Relaxed structures from a DFT study of N on C's site at the 30° Shockley partial in C (Fd-3m)

They can include metastable forms and reference structures, such as a clean host or a free molecule. Learned potentials proposed many of the starting structures, and made any amorphous part.

The defect in the dipole's cell (C575N, charge +1), relaxed in r2SCAN:
576
Lattice="13.4648 -12.3769 0.6472 12.7765 12.3769 -0.4994 0 0 10.0687" pbc="T T T"
C 7.856 5.92 -0.176
C 10.813 3.853 -0.056
C 16.621 4.383 -0.076
C 12.256 5.91 -0.053
C 16.611 5.914 -0.086
C 9.327 6.432 -0.109
C 18.056 6.431 -0.128
C 9.34 7.985 -0.092
C 9.403 1.784 -0.023
C 13.778 1.801 0.013
C 10.849 2.311 -0.016
C 15.214 2.322 -0.011
C 15.182 3.861 -0.043
C 12.267 4.368 -0.044
C 13.71 6.422 -0.049
C 13.718 7.962 -0.034
C 10.815 8.488 -0.042
C 15.169 8.471 -0.043
C 10.852 10.032 0.008
C 15.191 10.01 -0.007
C 12.326 10.546 0.033
C 8.116 -0.292 0.134
C 12.402 -0.261 0.087
C 9.509 0.238 0.077
C 13.837 0.258 0.068
C 8.142 -1.853 0.206
C 18.383 -4.358 0.308
C 6.736 -3.941 0.312
C 6.735 -2.454 0.303
C 5.28 -4.429 0.375
C 19.856 -3.83 0.378
C 19.858 -2.254 0.358
C 3.85 -1.859 0.468
C 21.369 -1.769 0.594
C 3.883 -0.281 0.561
C 2.501 0.251 0.625
C 2.627 1.816 0.743
C 25.871 -0.263 0.766
C 21.502 -0.211 0.829
C 24.45 0.269 0.8
C 4.128 2.317 0.805
C 4.161 3.864 0.865
C 21.671 2.38 0.982
C 21.68 3.909 1.005
C 5.644 4.359 0.979
C 7.121 6.446 1.046
C 20.241 1.885 1.082
C 8.607 3.844 1.14
C 18.791 4.405 1.11
C 18.785 5.928 1.108
C 6.025 -0.436 1.202
N 20.238 0.435 1.21
C 7.182 1.746 1.156
C 8.639 2.295 1.188
C 17.381 2.342 1.2
C 13.004 3.855 1.225
C 17.355 3.877 1.171
C 10.07 4.366 1.179
C 14.45 4.371 1.215
C 10.062 5.915 1.168
C 14.438 5.909 1.205
C 11.526 6.426 1.2
C 15.885 6.422 1.185
C 11.536 7.97 1.218
C 15.889 7.955 1.195
C 12.999 8.48 1.235
C 14.587 -0.256 1.338
C 18.938 -0.196 1.294
C 11.661 0.252 1.335
C 16.024 0.27 1.308
C 11.595 1.795 1.268
C 15.955 1.811 1.251
C 13.038 2.314 1.259
C 13.032 10.023 1.277
C 14.49 10.538 1.279
C 11.746 -10.541 1.384
C 13.205 -10.027 1.387
C 13.239 -8.483 1.43
C 14.702 -7.973 1.447
C 13.237 -3.858 1.442
C 13.204 -2.317 1.409
C 10.29 -1.815 1.419
C 14.649 -1.798 1.402
C 10.229 -0.271 1.361
C 7.346 0.203 1.352
C 10.35 -7.961 1.469
C 10.353 -6.427 1.48
C 14.714 -6.428 1.466
C 11.802 -5.913 1.461
C 16.18 -5.916 1.498
C 11.79 -4.374 1.452
C 16.172 -4.366 1.487
C 8.887 -3.882 1.496
C 17.638 -3.843 1.527
C 8.862 -2.344 1.465
C 17.609 -2.289 1.479
C 19.078 -1.741 1.512
C 19.118 -6.451 1.621
C 7.457 -5.936 1.56
C 7.451 -4.416 1.556
C 6.008 -1.909 1.55
C 20.595 -4.363 1.687
C 4.557 -3.916 1.657
C 4.572 -2.393 1.672
C 22.076 -3.866 1.798
C 4.735 0.214 1.794
C 22.106 -2.316 1.856
C 23.604 -1.818 1.92
C 1.78 -0.271 1.864
C 0.359 0.259 1.9
C 23.714 -0.254 2.04
C 22.322 0.291 2.101
C 4.863 1.766 2.06
C 22.379 1.853 2.197
C 6.385 2.248 2.304
C 6.385 3.824 2.287
C 20.961 4.418 2.29
C 7.856 5.92 2.342
C 19.512 2.411 2.355
C 19.514 3.916 2.352
C 7.858 4.355 2.358
C 16.625 4.381 2.441
C 16.613 5.913 2.431
C 9.327 6.433 2.408
C 18.058 6.43 2.388
C 9.338 7.987 2.426
C 18.174 0.308 2.524
C 9.394 1.782 2.497
C 13.782 1.8 2.529
C 18.11 1.844 2.462
C 10.846 2.308 2.502
C 15.218 2.32 2.506
C 10.812 3.852 2.461
C 15.184 3.86 2.473
C 12.267 4.368 2.473
C 12.256 5.91 2.464
C 13.711 6.423 2.468
C 13.72 7.964 2.482
C 10.813 8.489 2.476
C 15.174 8.474 2.473
C 10.848 10.034 2.527
C 15.204 10.015 2.508
C 13.91 -10.55 2.631
C 12.409 -0.261 2.602
C 16.762 -0.242 2.594
C 9.47 0.24 2.607
C 13.843 0.257 2.583
C 12.321 10.547 2.552
C 11.043 -10.015 2.671
C 15.384 -10.035 2.656
C 11.068 -8.476 2.708
C 15.423 -8.492 2.706
C 12.52 -7.966 2.699
C 12.528 -6.425 2.715
C 13.984 -5.913 2.719
C 9.618 -4.387 2.742
C 13.974 -4.371 2.711
C 11.058 -3.864 2.71
C 15.43 -3.854 2.723
C 11.027 -2.324 2.678
C 15.396 -2.311 2.685
C 8.12 -1.835 2.728
C 12.464 -1.804 2.656
C 16.849 -1.784 2.693
C 8.025 -0.3 2.662
C 16.899 -7.988 2.756
C 8.184 -6.439 2.794
C 16.912 -6.435 2.775
C 9.628 -5.919 2.752
C 18.383 -5.924 2.842
C 18.383 -4.359 2.826
C 6.717 -3.899 2.833
C 6.701 -2.353 2.824
C 5.278 -4.42 2.892
C 19.857 -3.833 2.896
C 19.865 -2.262 2.882
C 3.884 -1.859 2.982
C 21.384 -1.782 3.108
C 3.987 -0.301 3.065
C 2.548 0.246 3.123
C 25.86 -0.263 3.289
C 21.533 -0.233 3.305
C 24.437 0.27 3.327
C 2.638 1.811 3.254
C 4.133 2.31 3.317
C 4.163 3.861 3.379
C 20.253 0.429 3.478
C 21.676 2.394 3.496
C 21.684 3.914 3.522
C 5.645 4.358 3.494
C 20.26 1.888 3.579
C 18.79 4.405 3.635
C 18.785 5.928 3.627
C 7.121 6.446 3.564
C 7.161 1.738 3.683
C 8.632 2.29 3.707
C 17.378 2.34 3.727
C 8.603 3.841 3.658
C 13.004 3.855 3.741
C 17.353 3.876 3.692
C 10.069 4.364 3.696
C 14.45 4.371 3.731
C 10.061 5.914 3.685
C 14.437 5.908 3.722
C 11.526 6.425 3.716
C 15.884 6.421 3.702
C 11.537 7.97 3.734
C 15.887 7.953 3.713
C 18.986 -0.219 3.841
C 11.664 0.252 3.843
C 16.015 0.268 3.833
C 11.597 1.796 3.782
C 15.952 1.811 3.771
C 13.039 2.314 3.775
C 13 8.48 3.75
C 13.034 10.023 3.791
C 14.493 10.538 3.792
C 11.742 -10.541 3.906
C 13.202 -10.026 3.906
C 13.237 -8.483 3.948
C 13.203 -2.317 3.926
C 10.291 -1.815 3.93
C 14.647 -1.799 3.919
C 10.236 -0.27 3.868
C 14.582 -0.256 3.856
C 7.27 0.202 3.936
C 10.351 -7.958 3.987
C 14.701 -7.973 3.965
C 10.355 -6.426 3.997
C 14.713 -6.428 3.983
C 11.802 -5.912 3.978
C 16.178 -5.917 4.015
C 11.79 -4.374 3.969
C 16.171 -4.368 4.005
C 8.888 -3.882 4.007
C 13.237 -3.858 3.959
C 17.637 -3.846 4.045
C 8.864 -2.344 3.976
C 17.61 -2.295 3.999
C 19.084 -1.755 4.038
C 19.118 -6.451 4.137
C 7.457 -5.937 4.068
C 7.451 -4.417 4.062
C 20.595 -4.363 4.207
C 4.553 -3.92 4.179
C 4.561 -2.4 4.208
C 5.983 -1.905 4.16
C 22.074 -3.865 4.32
C 22.104 -2.312 4.381
C 23.597 -1.815 4.442
C 1.791 -0.272 4.369
C 4.657 0.219 4.378
C 0.369 0.259 4.405
C 5.969 -0.433 4.525
C 23.687 -0.251 4.569
C 22.253 0.308 4.648
C 4.842 1.775 4.588
C 22.359 1.858 4.722
C 6.378 2.259 4.825
C 6.381 3.827 4.806
C 20.961 4.418 4.81
C 19.524 2.369 4.896
C 19.519 3.902 4.872
C 7.858 4.356 4.875
C 7.857 5.919 4.859
C 16.611 5.913 4.947
C 9.328 6.432 4.925
C 18.056 6.431 4.904
C 9.34 7.984 4.943
C 9.403 1.784 5.011
C 13.778 1.8 5.046
C 18.114 1.834 4.98
C 10.849 2.311 5.018
C 15.213 2.321 5.023
C 10.813 3.853 4.978
C 15.182 3.86 4.99
C 12.267 4.368 4.99
C 16.621 4.382 4.958
C 12.256 5.91 4.981
C 13.71 6.422 4.985
C 13.718 7.962 4.999
C 10.815 8.488 4.992
C 15.169 8.471 4.99
C 10.854 10.032 5.042
C 15.191 10.01 5.027
C 13.914 -10.55 5.145
C 12.401 -0.261 5.119
C 16.762 -0.244 5.103
C 9.509 0.238 5.111
C 13.836 0.257 5.1
C 18.189 0.297 5.066
C 12.327 10.546 5.066
C 11.037 -10.017 5.192
C 15.387 -10.037 5.17
C 11.065 -8.476 5.227
C 15.424 -8.493 5.221
C 12.519 -7.966 5.217
C 12.528 -6.426 5.232
C 13.983 -5.913 5.236
C 13.973 -4.371 5.228
C 11.057 -3.863 5.228
C 15.428 -3.856 5.24
C 11.024 -2.324 5.195
C 15.393 -2.313 5.201
C 8.142 -1.853 5.24
C 12.461 -1.804 5.173
C 16.844 -1.788 5.209
C 8.116 -0.292 5.168
C 16.9 -7.99 5.272
C 8.182 -6.434 5.311
C 16.912 -6.437 5.292
C 9.627 -5.917 5.269
C 9.616 -4.385 5.259
C 18.381 -4.362 5.345
C 6.736 -3.941 5.345
C 6.735 -2.454 5.337
C 18.383 -5.925 5.359
C 5.28 -4.429 5.407
C 19.855 -3.833 5.417
C 19.854 -2.259 5.403
C 3.85 -1.86 5.502
C 21.375 -1.771 5.639
C 3.883 -0.281 5.594
C 2.501 0.251 5.658
C 25.874 -0.263 5.795
C 24.455 0.27 5.834
C 2.627 1.816 5.777
C 4.128 2.317 5.839
C 21.503 -0.216 5.909
C 4.16 3.864 5.899
C 21.667 2.393 6.03
C 21.682 3.915 6.043
C 5.644 4.359 6.013
C 18.785 4.417 6.147
C 18.782 5.934 6.141
C 7.121 6.445 6.08
C 6.025 -0.436 6.236
C 7.183 1.745 6.19
C 20.229 1.911 6.155
C 8.639 2.295 6.222
C 17.372 2.344 6.242
C 8.607 3.844 6.174
C 17.35 3.881 6.206
C 10.07 4.366 6.214
C 14.449 4.371 6.249
C 10.062 5.914 6.203
C 14.438 5.909 6.239
C 11.526 6.426 6.234
C 15.885 6.423 6.219
C 15.888 7.955 6.228
C 16.005 0.268 6.346
C 11.595 1.796 6.301
C 15.947 1.812 6.285
C 13.037 2.314 6.293
C 13.003 3.855 6.259
C 11.537 7.97 6.252
C 13 8.48 6.269
C 13.033 10.023 6.311
C 14.491 10.538 6.313
C 11.749 -10.54 6.42
C 13.206 -10.026 6.421
C 13.202 -2.317 6.443
C 14.644 -1.799 6.435
C 10.229 -0.271 6.395
C 14.578 -0.256 6.37
C 18.888 -0.209 6.36
C 7.346 0.203 6.386
C 11.66 0.252 6.368
C 13.239 -8.483 6.464
C 10.351 -7.956 6.505
C 14.702 -7.974 6.481
C 10.355 -6.425 6.515
C 14.713 -6.429 6.5
C 11.802 -5.911 6.495
C 16.177 -5.919 6.532
C 11.79 -4.374 6.486
C 16.169 -4.371 6.522
C 8.887 -3.881 6.53
C 13.236 -3.858 6.476
C 8.862 -2.344 6.499
C 17.599 -2.301 6.517
C 10.29 -1.814 6.453
C 20.211 0.435 6.497
C 7.456 -5.934 6.594
C 7.451 -4.415 6.59
C 17.632 -3.849 6.563
C 6.008 -1.909 6.584
C 19.055 -1.753 6.551
C 19.118 -6.452 6.655
C 20.596 -4.366 6.723
C 4.557 -3.916 6.691
C 4.571 -2.393 6.706
C 22.079 -3.869 6.834
C 4.735 0.213 6.829
C 22.111 -2.322 6.892
C 1.781 -0.271 6.898
C 0.362 0.26 6.934
C 23.612 -1.82 6.954
C 23.737 -0.255 7.073
C 22.357 0.279 7.137
C 4.863 1.765 7.094
C 22.39 1.858 7.23
C 6.385 2.248 7.339
C 6.385 3.824 7.322
C 20.959 4.428 7.326
C 19.503 2.455 7.398
C 19.502 3.941 7.389
C 7.858 4.355 7.392
C 7.857 5.919 7.376
C 9.327 6.432 7.443
C 18.056 6.434 7.423
C 9.394 1.782 7.532
C 18.095 1.851 7.496
C 10.846 2.308 7.536
C 15.213 2.322 7.541
C 10.812 3.852 7.496
C 15.182 3.861 7.508
C 12.267 4.368 7.508
C 16.621 4.384 7.476
C 12.256 5.91 7.498
C 16.611 5.916 7.465
C 13.711 6.423 7.502
C 9.34 7.985 7.461
C 13.72 7.964 7.516
C 10.815 8.488 7.511
C 15.174 8.474 7.507
C 15.204 10.015 7.542
C 12.406 -0.26 7.637
C 16.728 -0.242 7.627
C 9.47 0.24 7.642
C 13.838 0.258 7.617
C 18.119 0.288 7.572
C 13.779 1.801 7.564
C 10.852 10.032 7.561
C 12.324 10.546 7.587
C 13.912 -10.55 7.665
C 11.049 -10.012 7.705
C 15.385 -10.035 7.69
C 11.071 -8.473 7.742
C 15.423 -8.492 7.741
C 12.522 -7.964 7.734
C 12.529 -6.425 7.749
C 13.972 -4.372 7.745
C 11.058 -3.863 7.745
C 11.027 -2.324 7.713
C 15.39 -2.315 7.719
C 12.463 -1.804 7.69
C 16.835 -1.788 7.726
C 8.025 -0.3 7.696
C 16.899 -7.988 7.79
C 8.184 -6.434 7.829
C 16.911 -6.436 7.81
C 9.629 -5.916 7.786
C 13.984 -5.913 7.754
C 9.618 -4.385 7.777
C 15.426 -3.857 7.758
C 8.12 -1.834 7.762
C 18.383 -5.925 7.877
C 5.277 -4.418 7.926
C 18.382 -4.361 7.861
C 6.717 -3.898 7.867
C 19.858 -3.834 7.93
C 6.701 -2.353 7.858
C 19.861 -2.265 7.91
C 3.884 -1.859 8.017
C 21.396 -1.78 8.14
C 3.987 -0.301 8.099
C 2.548 0.246 8.158
C 20.269 0.432 8.21
C 25.867 -0.263 8.325
C 21.582 -0.224 8.347
C 2.638 1.811 8.289
C 24.45 0.269 8.359
C 4.134 2.31 8.352
C 4.164 3.861 8.413
C 21.679 2.399 8.522
C 5.645 4.358 8.529
C 20.257 1.905 8.569
C 21.688 3.918 8.553
C 7.121 6.446 8.598
C 7.161 1.738 8.717
C 8.632 2.29 8.742
C 8.603 3.841 8.692
C 17.35 3.881 8.727
C 10.069 4.364 8.731
C 18.786 4.417 8.67
C 10.061 5.913 8.72
C 18.782 5.934 8.665
C 15.884 6.422 8.737
C 15.887 7.953 8.748
C 18.967 -0.205 8.797
C 11.596 1.796 8.817
C 15.948 1.812 8.806
C 13.038 2.314 8.81
C 17.373 2.344 8.757
C 13.004 3.855 8.776
C 14.449 4.371 8.766
C 14.437 5.908 8.757
C 11.526 6.425 8.751
C 11.537 7.969 8.769
C 13.001 8.48 8.785
C 13.035 10.023 8.826
C 14.493 10.538 8.827
C 11.747 -10.54 8.938
C 13.205 -10.026 8.94
C 10.236 -0.27 8.903
C 14.576 -0.256 8.895
C 11.664 0.253 8.878
C 16.003 0.268 8.868
C 13.239 -8.483 8.982
C 10.353 -7.954 9.02
C 14.702 -7.972 8.999
C 10.356 -6.424 9.032
C 14.713 -6.428 9.018
C 11.803 -5.911 9.013
C 16.178 -5.917 9.049
C 11.79 -4.373 9.004
C 16.171 -4.368 9.039
C 8.888 -3.881 9.042
C 13.236 -3.858 8.994
C 8.864 -2.344 9.011
C 13.202 -2.317 8.962
C 17.608 -2.294 9.029
C 10.291 -1.814 8.965
C 14.644 -1.799 8.955
C 7.27 0.202 8.971
C 7.457 -5.934 9.103
C 7.451 -4.415 9.097
C 17.636 -3.845 9.078
C 19.078 -1.743 9.051
C 19.118 -6.451 9.172
C 20.595 -4.363 9.24
C 4.553 -3.919 9.214
C 4.561 -2.4 9.243
C 5.983 -1.905 9.195
C 22.075 -3.866 9.354
C 22.106 -2.313 9.41
C 1.791 -0.272 9.406
C 4.656 0.219 9.412
C 0.37 0.259 9.442
C 23.601 -1.816 9.476
C 5.969 -0.433 9.559
C 23.695 -0.252 9.604
C 22.267 0.298 9.647
C 4.842 1.775 9.623
C 22.362 1.855 9.741
C 6.381 3.828 9.84
C 20.962 4.418 9.84
C 6.378 2.259 9.859
C 19.534 2.362 9.894
C 19.522 3.899 9.899
C 7.857 4.356 9.91
C 18.119 1.835 10.004
C 16.771 -0.243 10.13
C 18.208 0.3 10.064
C 13.915 -10.55 10.18
C 11.038 -10.017 10.222
C 15.388 -10.036 10.205
C 11.025 -2.323 10.231
C 15.396 -2.311 10.235
C 12.461 -1.804 10.208
C 16.848 -1.784 10.239
C 11.066 -8.477 10.259
C 15.425 -8.492 10.256
C 12.52 -7.966 10.251
C 16.9 -7.989 10.307
C 8.182 -6.434 10.345
C 12.528 -6.425 10.266
C 16.912 -6.435 10.326
C 9.628 -5.917 10.303
C 13.984 -5.913 10.271
C 9.616 -4.384 10.294
C 13.973 -4.371 10.262
C 11.057 -3.863 10.262
C 15.429 -3.854 10.275
C 18.384 -5.924 10.393
